Relaxed surfaces of Ti2SiGe (Pmn21)

Miller indices refer to the conventional cell with roughly a = 3.7 Å, b = 6.6 Å, c = 5.1 Å. A slab's termination, or an adsorbate's site, needn't be the most stable one. Unless it was free, the lattice is the bulk crystal's, which may come from another functional.

A (120) slab (8 Ge, 8 Si and 16 Ti atoms), relaxed in RPBE:
32
Lattice="5.1129 0 0 0 10.0068 0 0 0 22.9347" pbc="T T F"
Ge 3.33 8.264 7.175
Si 4.293 3.275 7.252
Ti 3.212 0.821 7.713
Ti 4.486 5.805 7.664
Ge 0.713 1.398 7.771
Si 1.841 6.413 7.873
Ti 1.865 3.801 8.084
Ti 0.654 8.759 8.084
Si 4.427 0.474 9.884
Ti 4.454 3.077 9.908
Ge 3.247 5.474 9.883
Ti 3.258 8.115 9.939
Ti 1.925 1.072 10.421
Ti 0.64 6.036 10.395
Si 1.734 3.651 10.636
Ge 0.826 8.661 10.658
Ge 3.383 2.73 12.277
Si 4.29 7.74 12.299
Ti 4.481 0.312 12.514
Ti 3.197 5.355 12.54
Ti 0.702 3.276 12.996
Ti 1.898 8.314 13.026
Si 1.871 0.91 13.051
Ge 0.69 5.917 13.051
Ti 3.21 2.632 14.851
Ti 4.421 7.59 14.851
Si 4.397 4.978 15.062
Ti 0.655 0.563 15.222
Ge 3.27 9.993 15.164
Ti 1.93 5.586 15.271
Si 1.737 8.116 15.683
Ge 0.773 3.128 15.76

A (120) slab with H added as an adsorbate (16 Ge, 1 H, 16 Si and 32 Ti atoms), relaxed in RPBE with the first 32 atoms held:
65
Lattice="-10.2258 0 0 -5.1129 -10.0068 0 0 0 22.9347" pbc="T T F"
Ge -6.896 -1.743 5.925
Ge -1.783 -1.743 5.925
Si -11.045 -6.732 6.002
Si -5.933 -6.732 6.002
Ti -10.853 -4.201 6.414
Ti -5.74 -4.201 6.414
Ti -12.127 -9.185 6.463
Ti -7.014 -9.185 6.463
Ge -9.512 -8.609 6.521
Ge -4.4 -8.609 6.521
Si -8.385 -3.594 6.623
Si -3.272 -3.594 6.623
Ti -8.361 -6.206 6.834
Ti -3.248 -6.206 6.834
Ti -9.572 -1.248 6.834
Ti -4.459 -1.248 6.834
Si -10.912 -9.533 8.634
Si -5.799 -9.533 8.634
Ge -12.092 -4.533 8.633
Ge -6.979 -4.533 8.633
Ti -10.885 -6.93 8.658
Ti -5.772 -6.93 8.658
Ti -6.968 -1.891 8.689
Ti -1.855 -1.891 8.689
Ti -9.586 -3.97 9.145
Ti -4.473 -3.97 9.145
Ti -13.414 -8.935 9.171
Ti -8.301 -8.935 9.171
Si -8.492 -6.355 9.386
Si -3.379 -6.355 9.386
Ge -9.4 -1.346 9.408
Ge -4.287 -1.346 9.408
Ge -11.958 -7.282 11.025
Ge -6.845 -7.291 11.027
Si -11.046 -2.276 11.047
Si -5.929 -2.28 11.042
Ti -10.862 -9.699 11.262
Ti -5.743 -9.707 11.267
Ti -12.143 -4.652 11.291
Ti -7.026 -4.663 11.291
Ti -9.521 -6.739 11.743
Ti -4.412 -6.742 11.741
Si -13.469 -9.105 11.8
Si -8.359 -9.11 11.803
Ge -9.532 -4.097 11.792
Ge -4.422 -4.102 11.809
Ti -8.317 -1.697 11.768
Ti -3.213 -1.702 11.77
Ti -12.129 -7.383 13.598
Ti -7.013 -7.383 13.605
Ti -10.93 -2.449 13.605
Ti -5.84 -2.447 13.596
Si -10.933 -5.057 13.773
Si -5.838 -5.039 13.813
Ge -6.958 -0.021 13.91
Ge -1.835 -0.012 13.922
Ti -14.681 -9.432 13.975
Ti -9.58 -9.405 13.979
Ti -8.304 -4.413 14.02
Ti -3.174 -4.37 14.04
Si -8.509 -1.886 14.429
Si -3.496 -1.815 14.389
Ge -9.445 -6.866 14.52
Ge -4.332 -6.865 14.511
H -2.181 -2.919 14.885

A (120) slab with H added as an adsorbate (16 Ge, 1 H, 16 Si and 32 Ti atoms), relaxed in RPBE with the first 32 atoms held:
65
Lattice="-10.2258 0 0 -5.1129 -10.0068 0 0 0 22.9347" pbc="T T F"
Ge -6.896 -1.743 5.925
Ge -1.783 -1.743 5.925
Si -11.045 -6.732 6.002
Si -5.933 -6.732 6.002
Ti -10.853 -4.201 6.414
Ti -5.74 -4.201 6.414
Ti -12.127 -9.185 6.463
Ti -7.014 -9.185 6.463
Ge -9.512 -8.609 6.521
Ge -4.4 -8.609 6.521
Si -8.385 -3.594 6.623
Si -3.272 -3.594 6.623
Ti -8.361 -6.206 6.834
Ti -3.248 -6.206 6.834
Ti -9.572 -1.248 6.834
Ti -4.459 -1.248 6.834
Si -10.912 -9.533 8.634
Si -5.799 -9.533 8.634
Ge -12.092 -4.533 8.633
Ge -6.979 -4.533 8.633
Ti -10.885 -6.93 8.658
Ti -5.772 -6.93 8.658
Ti -6.968 -1.891 8.689
Ti -1.855 -1.891 8.689
Ti -9.586 -3.97 9.145
Ti -4.473 -3.97 9.145
Ti -13.414 -8.935 9.171
Ti -8.301 -8.935 9.171
Si -8.492 -6.355 9.386
Si -3.379 -6.355 9.386
Ge -9.4 -1.346 9.408
Ge -4.287 -1.346 9.408
Ge -11.963 -7.3 11.038
Ge -6.845 -7.292 11.023
Si -11.051 -2.283 11.044
Si -5.931 -2.28 11.048
Ti -10.859 -9.708 11.264
Ti -5.751 -9.71 11.263
Ti -12.129 -4.684 11.303
Ti -7.014 -4.668 11.283
Ti -9.526 -6.738 11.745
Ti -4.415 -6.738 11.741
Si -13.482 -9.106 11.798
Si -8.362 -9.11 11.797
Ge -9.508 -4.094 11.775
Ge -4.412 -4.102 11.807
Ti -8.325 -1.694 11.774
Ti -3.219 -1.704 11.776
Ti -12.169 -7.363 13.644
Ti -7.041 -7.389 13.595
Ti -10.914 -2.427 13.593
Ti -5.813 -2.421 13.604
Si -10.879 -5.006 13.748
Si -5.835 -5.03 13.807
Ge -6.964 -0.018 13.911
Ge -1.853 -0.03 13.909
Ti -14.693 -9.466 13.968
Ti -9.575 -9.465 13.965
Ti -3.175 -4.479 14.025
Ti -8.296 -4.431 14.017
Si -8.49 -1.902 14.432
Si -3.378 -1.922 14.431
Ge -9.453 -6.888 14.52
Ge -4.429 -6.921 14.497
H -12.206 -5.785 14.745

A (120) slab with H added as an adsorbate (16 Ge, 1 H, 16 Si and 32 Ti atoms), relaxed in RPBE with the first 32 atoms held:
65
Lattice="-10.2258 0 0 -5.1129 -10.0068 0 0 0 22.9347" pbc="T T F"
Ge -6.896 -1.743 5.925
Ge -1.783 -1.743 5.925
Si -11.045 -6.732 6.002
Si -5.933 -6.732 6.002
Ti -10.853 -4.201 6.414
Ti -5.74 -4.201 6.414
Ti -12.127 -9.185 6.463
Ti -7.014 -9.185 6.463
Ge -9.512 -8.609 6.521
Ge -4.4 -8.609 6.521
Si -8.385 -3.594 6.623
Si -3.272 -3.594 6.623
Ti -8.361 -6.206 6.834
Ti -3.248 -6.206 6.834
Ti -9.572 -1.248 6.834
Ti -4.459 -1.248 6.834
Si -10.912 -9.533 8.634
Si -5.799 -9.533 8.634
Ge -12.092 -4.533 8.633
Ge -6.979 -4.533 8.633
Ti -10.885 -6.93 8.658
Ti -5.772 -6.93 8.658
Ti -6.968 -1.891 8.689
Ti -1.855 -1.891 8.689
Ti -9.586 -3.97 9.145
Ti -4.473 -3.97 9.145
Ti -13.414 -8.935 9.171
Ti -8.301 -8.935 9.171
Si -8.492 -6.355 9.386
Si -3.379 -6.355 9.386
Ge -9.4 -1.346 9.408
Ge -4.287 -1.346 9.408
Ge -11.962 -7.292 11.027
Ge -6.841 -7.285 11.025
Si -5.932 -2.277 11.047
Si -11.05 -2.268 11.055
Ti -10.865 -9.702 11.264
Ti -5.752 -9.704 11.273
Ti -12.126 -4.662 11.283
Ti -7.018 -4.659 11.29
Ti -9.523 -6.738 11.746
Ti -4.408 -6.731 11.748
Si -13.49 -9.096 11.845
Si -8.344 -9.115 11.793
Ge -9.521 -4.091 11.798
Ge -4.406 -4.097 11.795
Ti -8.32 -1.688 11.774
Ti -3.224 -1.705 11.752
Ti -12.097 -7.366 13.606
Ti -7.022 -7.345 13.59
Ti -10.892 -2.414 13.598
Ti -5.759 -2.405 13.595
Si -10.924 -5.023 13.81
Si -5.805 -5.02 13.809
Ge -6.919 -0.006 13.913
Ge -6.9 -9.98 14.02
Ti -9.527 -9.448 13.967
Ti -8.277 -4.424 14.019
Ti -3.161 -4.41 14.015
Ti -14.648 -9.444 14.125
Si -8.434 -1.904 14.426
Si -3.322 -1.878 14.41
Ge -9.443 -6.876 14.513
Ge -4.295 -6.843 14.51
H -5.627 -9.624 15.461
